Relaxed surfaces of TiMg6O8 (C2)

Miller indices refer to the conventional cell with roughly a = 10.3 Å, b = 6.0 Å, c = 14.4 Å, beta = 89.7°. A slab's termination, or an adsorbate's site, needn't be the most stable one. Unless it was free, the lattice is the bulk crystal's, which may come from another functional.

A (10-1) slab (54 Mg, 72 O and 9 Ti atoms), relaxed in r2SCAN with the first 45 atoms held:
135
Lattice="5.9779 0 0 0 17.7975 0 0 0 26.2586" pbc="T T F"
O 2.885 3.098 11.534
O 2.973 5.931 11.645
Mg 1.502 7.437 11.596
Mg 4.529 7.41 11.6
O 0.012 8.897 11.635
O 3.066 14.931 11.606
Mg 1.461 16.366 11.608
Ti 4.35 16.397 11.643
O 3.03 17.696 11.623
O 0.041 3.116 11.685
Ti 1.361 4.415 11.666
Mg 4.45 4.446 11.701
O 0.077 5.881 11.702
O 3.027 8.923 11.654
Mg 1.52 10.409 11.656
Mg 4.509 10.402 11.652
O 0.038 11.889 11.654
O 3.001 11.915 11.673
Mg 1.54 13.402 11.708
Mg 4.491 13.375 11.712
O 5.962 14.881 11.663
O 5.874 17.713 11.774
Mg 2.955 1.546 12.768
O 1.455 4.493 13.631
O 4.569 16.364 13.595
Ti 0.067 0 13.746
Mg 5.914 2.975 13.731
O 4.569 4.527 13.736
Mg 3.031 5.887 13.738
O 1.517 7.42 13.743
O 4.508 7.422 13.726
Mg 0.024 8.899 13.746
Mg 3.014 8.899 13.746
O 1.517 10.378 13.749
Mg 0.005 11.824 13.717
O 1.293 16.39 13.694
O 1.293 1.407 13.798
Mg 0.005 5.974 13.775
O 4.508 10.375 13.766
Mg 3.031 11.911 13.754
O 4.569 13.271 13.756
Mg 5.914 14.822 13.761
O 4.569 1.433 13.897
O 1.455 13.304 13.861
Mg 2.955 16.251 14.725
O 0.064 0.062 7.255
O 0.002 2.753 7.421
O 5.912 6.254 7.371
O 3.068 9.03 7.424
O 0.032 11.94 7.44
O 3.026 14.87 7.447
O 2.967 -0.001 7.482
Mg 4.433 1.455 7.505
O 3.097 6.346 7.469
Mg 1.494 7.518 7.528
O 5.967 8.99 7.46
Mg 1.532 10.486 7.486
Mg 4.515 10.486 7.492
O 3.015 11.944 7.453
Mg 1.519 13.412 7.495
Mg 4.511 13.414 7.495
O 0.011 14.897 7.483
Mg 1.5 16.342 7.55
Ti 1.302 1.527 7.65
O 2.816 2.698 7.605
Ti 4.521 7.399 7.629
Mg 4.522 16.363 7.552
Mg 5.951 4.529 8.37
O 1.484 1.497 9.471
O 4.24 1.574 9.541
Ti 3.054 3.057 9.483
O 4.289 4.415 9.54
Mg 2.887 5.982 9.484
O 4.459 7.547 9.496
Mg 2.994 14.83 9.533
Mg 2.923 0.008 9.592
O 1.6 7.579 9.56
Mg 0.073 8.935 9.575
Mg 2.998 9.015 9.569
O 4.515 10.45 9.58
O 1.522 10.461 9.564
Mg 0.026 11.932 9.576
Mg 3.018 11.931 9.572
O 1.518 13.385 9.595
O 4.51 13.39 9.583
Mg 0.04 14.918 9.577
O 1.574 16.263 9.579
O 1.561 4.423 9.665
O 4.447 16.304 9.677
Mg 5.863 1.484 10.604
O 5.886 0.055 15.74
O 5.976 2.925 15.827
Mg 1.545 4.38 15.779
Mg 4.49 4.4 15.776
O 0.032 5.918 15.83
O 3.004 5.896 15.812
Mg 1.516 7.378 15.836
Mg 4.502 7.38 15.836
O 0.013 8.898 15.835
O 3.004 8.883 15.841
Mg 1.508 10.335 15.842
Mg 4.487 10.334 15.841
O 2.965 11.853 15.806
Mg 4.46 13.347 15.789
O 0.065 14.68 15.818
O 3.021 0.084 15.896
Mg 1.471 1.435 15.896
Ti 4.359 1.376 15.884
O 3.061 2.881 15.87
O 0.04 11.893 15.866
Ti 1.401 13.421 15.854
O 2.942 14.693 15.954
Mg 0.056 16.307 17.083
O 1.55 13.218 17.736
O 4.439 1.529 17.765
Ti 3.106 14.897 17.844
Mg 0.061 2.865 17.921
Mg 2.993 3.005 17.934
O 1.519 4.451 17.915
Mg 0.023 5.873 17.891
Mg 3.011 5.897 17.896
O 1.514 7.398 17.948
O 4.498 7.398 17.943
Mg 2.997 8.843 17.919
Mg 0.014 8.863 17.915
O 4.487 10.365 17.937
Mg 2.965 11.76 17.891
Mg 5.913 11.903 17.948
Mg 2.901 0.003 17.961
O 1.61 1.562 17.957
O 4.509 4.429 17.956
O 1.482 10.356 17.965
O 4.274 13.277 17.959
O 4.311 16.198 18.013
O 1.733 16.096 18.101

A (101) slab (54 Mg, 72 O and 9 Ti atoms), relaxed in r2SCAN:
135
Lattice="5.9779 0 0 0 17.6926 0 0 0 28.7387" pbc="T T F"
O 4.631 11.543 7.561
O 2.902 0.123 8.235
O 3.192 8.831 8.304
Mg 4.506 13.31 8.272
Mg 3.172 10.853 8.638
Mg 3.013 5.554 8.661
O 1.38 6.485 8.772
Mg 2.97 1.893 8.885
O 4.584 6.565 8.898
Mg 5.898 11.046 8.902
O 4.508 15.157 8.906
Mg 4.317 17.051 9.319
O 3.053 3.79 9.401
Mg 1.567 8.395 9.447
O 5.873 4.067 9.613
Ti 4.263 8.314 9.629
O 3.07 12.795 9.604
Mg 1.582 17.422 9.563
O 5.943 12.843 9.683
O 1.545 10.395 9.795
Ti 0.107 5.941 9.946
O 4.455 1.601 10.244
O 4.469 10.243 10.174
O 1.54 1.539 10.265
Mg 3.107 14.665 10.294
Mg 5.884 14.721 10.28
O 5.972 7.893 10.601
Ti 4.458 3.527 10.73
O 0.036 16.762 10.677
Mg 1.494 3.488 10.787
Mg 1.526 12.319 10.774
O 2.972 7.972 10.869
O 2.981 16.691 10.889
Mg 4.512 12.233 10.976
O 4.511 5.332 11.41
O 1.287 5.44 11.404
Mg 0 1.058 11.488
Mg 3.004 1.028 11.607
Mg 2.926 9.89 11.561
O 1.5 14.344 11.551
O 4.491 14.305 11.702
Mg 2.912 6.309 11.999
O 3.044 2.994 12.146
O 5.935 3.037 12.209
O 2.94 11.833 12.316
Mg 1.512 16.266 12.292
Mg 4.473 16.276 12.32
O 0.066 11.873 12.401
Mg 5.949 8.51 12.504
Mg 5.909 5.048 12.888
O 4.498 0.54 12.953
O 1.496 0.561 12.957
O 1.567 9.549 13.038
Mg 0 13.858 13.012
O 4.288 9.437 13.062
Mg 3.018 13.79 13.097
Mg 1.529 2.617 13.597
Mg 4.463 2.633 13.624
O 0.046 6.917 13.728
Ti 1.34 11.355 13.738
O 0.024 15.813 13.685
O 2.981 15.782 13.733
O 2.877 7.061 13.816
Mg 4.454 11.4 13.761
O 1.447 13.261 14.328
Mg 0.016 0.093 14.369
Mg 2.987 0.093 14.369
O 4.56 4.533 14.377
O 1.447 4.617 14.41
Ti 3.066 8.939 14.369
O 4.56 13.345 14.362
O 2.877 10.817 14.923
O 2.981 2.096 15.006
Ti 1.34 6.523 15
Mg 4.454 6.478 14.978
O 0.046 10.962 15.011
O 0.024 2.066 15.054
Mg 4.463 15.245 15.114
Mg 1.529 15.262 15.141
Mg 3.018 4.089 15.642
Mg 0 4.02 15.726
O 1.567 8.329 15.7
O 4.288 8.442 15.677
O 1.496 17.318 15.781
O 4.498 17.338 15.786
Mg 5.909 12.831 15.85
Mg 5.949 9.368 16.235
O 0.066 6.006 16.338
Mg 1.512 1.613 16.447
Mg 4.473 1.602 16.419
O 2.94 6.045 16.422
O 5.935 14.841 16.53
O 3.044 14.884 16.593
Mg 2.912 11.569 16.74
O 4.491 3.574 17.037
Mg 3.004 16.851 17.132
O 1.5 3.534 17.188
Mg 2.926 7.988 17.177
O 1.287 12.438 17.335
O 4.511 12.546 17.328
Mg 0 16.821 17.251
O 2.981 1.187 17.849
Mg 4.512 5.646 17.762
O 2.972 9.906 17.869
Mg 1.526 5.56 17.965
Mg 1.494 14.39 17.952
Ti 4.458 14.351 18.009
O 0.036 1.116 18.061
O 5.972 9.985 18.138
Mg 3.107 3.214 18.444
Mg 5.884 3.158 18.459
O 1.54 16.34 18.473
O 4.455 16.277 18.495
O 4.469 7.635 18.565
Ti 0.107 11.937 18.793
O 1.545 7.483 18.944
O 5.943 5.036 19.056
O 3.07 5.084 19.135
Ti 4.263 9.565 19.109
O 5.873 13.811 19.125
Mg 1.582 0.457 19.176
Mg 1.567 9.484 19.292
O 3.053 14.088 19.338
Mg 4.317 0.827 19.42
O 4.508 2.722 19.833
Mg 5.898 6.833 19.836
O 4.584 11.314 19.841
Mg 2.97 15.986 19.854
O 1.38 11.394 19.966
Mg 3.172 7.026 20.101
Mg 3.013 12.324 20.078
O 3.192 9.047 20.435
O 2.902 0.063 20.503
Mg 4.506 4.568 20.466
O 4.631 6.335 21.178

A (112) slab (54 Mg, 72 O and 9 Ti atoms), relaxed in r2SCAN with the first 45 atoms held:
135
Lattice="5.9604 0 0 -0.1131 17.7362 0 0 0 26.4146" pbc="T T F"
Mg 2.916 4.46 11.561
O 1.45 1.536 12.445
Mg 3.026 0.133 12.545
O 4.552 1.498 12.547
Ti -0.002 5.973 12.506
O 4.6 7.524 12.527
Mg 2.907 11.842 12.543
Mg -0.071 11.957 12.52
O 1.427 13.378 12.526
O 4.383 13.373 12.531
Mg -0.079 14.865 12.533
Mg 2.901 14.862 12.536
O 1.404 16.341 12.54
O 4.388 16.333 12.527
Mg 0.006 0.051 12.579
Mg 5.881 3.047 12.557
O 1.289 4.63 12.642
O 1.254 7.504 12.551
O 1.304 10.4 12.551
O 4.517 10.399 12.552
O 4.532 4.613 12.702
Ti 5.877 9.009 12.688
Mg 2.941 7.586 13.593
O 5.886 9.049 14.539
O -0.075 11.93 14.543
O 0.034 0.116 14.645
O 2.99 0.137 14.631
Mg 1.53 1.626 14.605
Mg 4.468 1.603 14.596
O 5.837 5.904 14.564
O 2.896 14.886 14.64
Mg 1.402 16.364 14.641
Mg 4.383 16.36 14.643
O 5.93 3.101 14.651
O 3.048 3.154 14.716
Mg 1.448 4.59 14.71
Ti 4.341 4.639 14.711
O 3.008 5.925 14.719
Mg 1.38 10.49 14.697
Mg 4.437 10.5 14.701
O 2.907 11.931 14.688
Mg 1.373 13.373 14.656
Mg 4.428 13.37 14.661
O -0.085 14.866 14.668
O 2.9 9.087 14.854
O 1.761 4.448 8.197
Mg 5.939 0.143 8.335
O 4.282 1.559 8.322
O 4.264 4.46 8.309
O 1.577 7.388 8.314
O 4.27 7.403 8.299
Mg 2.919 8.996 8.337
O 1.407 10.377 8.275
O 4.417 10.385 8.277
O 1.413 13.368 8.311
O 4.386 13.375 8.309
O 1.376 16.355 8.31
O 4.378 16.369 8.343
Mg 2.971 0.006 8.399
Mg 5.893 8.841 8.351
Mg -0.072 11.849 8.362
Mg 2.906 11.875 8.355
Mg -0.086 14.838 8.363
Mg 2.891 14.819 8.356
O 1.588 1.521 8.523
Ti 3.077 3.068 8.464
Ti 2.922 6.079 8.491
Mg 0.05 4.579 9.255
O 2.945 2.925 10.325
O 2.917 6.037 10.303
O 2.919 8.921 10.327
O 0.062 0.15 10.406
O 5.901 8.92 10.43
O -0.075 11.885 10.414
O 2.907 11.864 10.439
Mg 1.413 13.344 10.45
O -0.086 14.875 10.425
O 2.893 14.863 10.415
O 2.96 0.111 10.473
Ti 1.399 1.638 10.499
Mg 4.46 1.582 10.537
O 0.083 2.915 10.476
Mg 1.46 7.496 10.508
Mg 4.393 7.48 10.504
Mg 1.458 10.36 10.474
Mg 4.368 10.36 10.468
Mg 4.391 13.345 10.451
Mg 1.406 16.294 10.459
Mg 4.371 16.294 10.456
O 5.909 6.056 10.592
Mg 5.806 7.484 15.763
O 4.43 4.523 16.61
O 1.504 1.601 16.695
O 4.491 1.613 16.707
O 1.556 4.48 16.729
O 1.521 13.454 16.734
O 4.265 13.453 16.735
O 1.403 16.401 16.713
O 4.378 16.407 16.709
Mg 0.021 0.123 16.751
Mg 3.001 0.132 16.753
Mg 2.972 3.041 16.794
Mg 0.038 3.117 16.756
Mg 2.882 6.047 16.761
O 4.208 7.586 16.82
Ti 2.988 9.081 16.818
O 1.597 10.499 16.8
O 4.241 10.482 16.822
Mg -0.088 14.815 16.779
Mg 2.895 14.958 16.783
O 1.45 7.534 16.855
Ti 2.867 12.054 17.008
Mg -0.033 10.635 18.133
Ti 1.266 7.571 18.701
O 2.889 12.22 18.733
O 2.999 0.175 18.842
Mg 1.507 1.62 18.825
Mg 4.49 1.622 18.817
O 0 3.117 18.823
Mg 1.482 4.566 18.778
Mg 4.501 4.585 18.801
O 2.955 5.981 18.839
Mg 4.385 7.47 18.842
O 2.774 8.684 18.751
O -0.089 15.027 18.825
Mg 1.401 16.423 18.825
Mg 4.378 16.422 18.829
O 0.022 0.184 18.856
O 3.009 3.084 18.857
O -0.039 8.763 18.93
Mg 1.335 13.496 18.945
Mg 4.457 13.479 18.92
O 2.89 15.003 18.905
O 0.048 6.064 19.079
O 5.882 12.226 19.153

A (001) slab (18 Mg, 24 O and 3 Ti atoms), relaxed in r2SCAN with the first 20 atoms held:
45
Lattice="5.9604 0 0 2.9627 5.1719 0 0 0 29.1095" pbc="T T F"
O 4.475 2.683 12.148
O 5.84 5.067 12.149
O 7.333 2.622 12.238
O 2.958 5.151 12.155
Mg 1.458 0.894 13.342
Mg 4.395 0.873 13.328
Mg 2.899 3.417 13.347
Mg 5.92 3.437 13.434
O 2.935 1.716 14.556
O 5.892 1.717 14.581
O 4.408 4.308 14.589
O 7.384 4.323 14.588
Mg 4.41 2.584 15.791
Mg 7.39 2.585 15.795
Mg 5.892 5.171 15.787
Mg 8.872 5.171 15.791
O 1.423 0.868 16.994
O 4.427 0.868 17
O 2.916 3.443 16.993
O 5.897 3.432 17.026
O 5.986 1.546 7.409
O 7.797 4.284 7.43
Mg 6.421 3.22 8.023
Ti 5.645 0.23 8.46
O 1.363 0.725 9.873
O 4.513 0.802 9.868
O 5.87 3.471 9.897
O 2.997 3.552 9.922
Mg 2.947 1.694 10.63
Ti 4.442 4.27 10.779
Mg 5.925 1.737 10.975
Mg 7.389 4.288 10.974
Mg 2.922 1.665 18.171
Mg 4.412 4.312 18.219
Mg 7.372 4.313 18.222
Mg 5.901 1.757 18.259
O 5.907 0.057 19.283
O 5.889 5.161 19.374
O 1.519 2.579 19.502
O 4.317 2.583 19.5
Mg 1.442 0.543 20.661
Mg 4.407 0.541 20.664
Ti 2.918 3.055 20.687
O 2.923 1.535 21.639
O 2.911 4.602 21.656
